Relaxed point defects in Zr8C3N2 (C2/m)

Each is one defect in a periodic cell, named by the atoms that it adds and removes. Nearby atoms may have rearranged, and its site needn't be the most stable one. Unless it was free, the lattice is the bulk crystal's, which may come from another functional.

One N vacancy (C18N11Zr48), relaxed in r2SCAN:
77
Lattice="11.4279 0 0.0029 -3.7656 -9.8952 -5.4025 22.8557 19.7904 0.0059" pbc="T T T"
C -3.766 -9.895 -5.402
C 7.667 -3.305 -5.399
C 19.095 3.305 -5.396
Zr 0.057 -6.604 -4.001
Zr 2.856 -5.006 -3.974
Zr 8.579 -4.896 -3.968
Zr 5.778 -3.303 -3.999
Zr 8.58 -1.702 -3.969
Zr 14.282 -1.602 -3.963
Zr 11.494 0 -4.001
Zr 14.282 1.602 -3.963
Zr 8.58 1.702 -3.969
Zr 17.205 3.303 -3.996
Zr 20.006 4.896 -3.965
Zr 14.284 5.006 -3.972
Zr 22.912 6.604 -3.995
Zr 19.988 8.244 -4.031
Zr 25.709 8.196 -3.967
Zr 17.228 9.895 -3.998
Zr 22.924 9.895 -3.996
Zr 19.988 11.546 -4.031
Zr 25.709 11.595 -3.967
Zr 5.725 -6.604 -3.919
Zr 11.429 -3.3 -3.927
Zr 5.714 0 -3.942
Zr 11.429 3.3 -3.927
Zr 17.153 6.604 -3.916
C 0.973 -4.941 -2.7
N 3.831 -3.301 -2.707
N 9.542 -3.296 -2.685
C 12.399 -1.652 -2.697
C 6.689 -1.645 -2.701
N 9.535 0 -2.709
N 15.258 0 -2.7
C 6.689 1.645 -2.701
C 12.399 1.652 -2.697
N 9.542 3.296 -2.685
N 15.259 3.301 -2.704
C 12.401 4.941 -2.697
C 18.115 4.956 -2.688
N 15.262 6.595 -2.698
N 20.975 6.598 -2.697
C 18.108 8.242 -2.682
C 23.834 8.242 -2.689
N 15.258 9.895 -2.695
C 18.108 11.549 -2.682
C 23.834 11.549 -2.689
N 20.975 13.192 -2.697
N 26.69 13.196 -2.695
C 29.542 14.835 -2.685
Zr 7.656 0 -1.473
Zr 13.374 3.295 -1.469
Zr 19.104 6.615 -1.475
Zr 24.783 9.895 -1.479
Zr 19.104 13.176 -1.475
Zr 24.802 16.495 -1.466
Zr 4.801 -1.701 -1.427
Zr 10.511 -1.593 -1.424
Zr 13.306 0 -1.381
Zr 10.511 1.593 -1.424
Zr 4.801 1.701 -1.427
Zr 7.593 3.3 -1.393
Zr 16.228 4.889 -1.419
Zr 10.517 4.992 -1.421
Zr 13.312 6.592 -1.392
Zr 21.974 8.151 -1.391
Zr 16.218 8.299 -1.422
Zr 16.218 11.491 -1.422
Zr 21.974 11.64 -1.391
Zr 24.739 13.199 -1.389
Zr 21.945 14.798 -1.418
Zr 27.656 14.901 -1.416
Zr 30.449 16.491 -1.387
Zr 18.958 9.895 -1.342
C 5.714 3.303 0.001
C 17.135 9.895 0.001
C 28.57 16.488 0.006
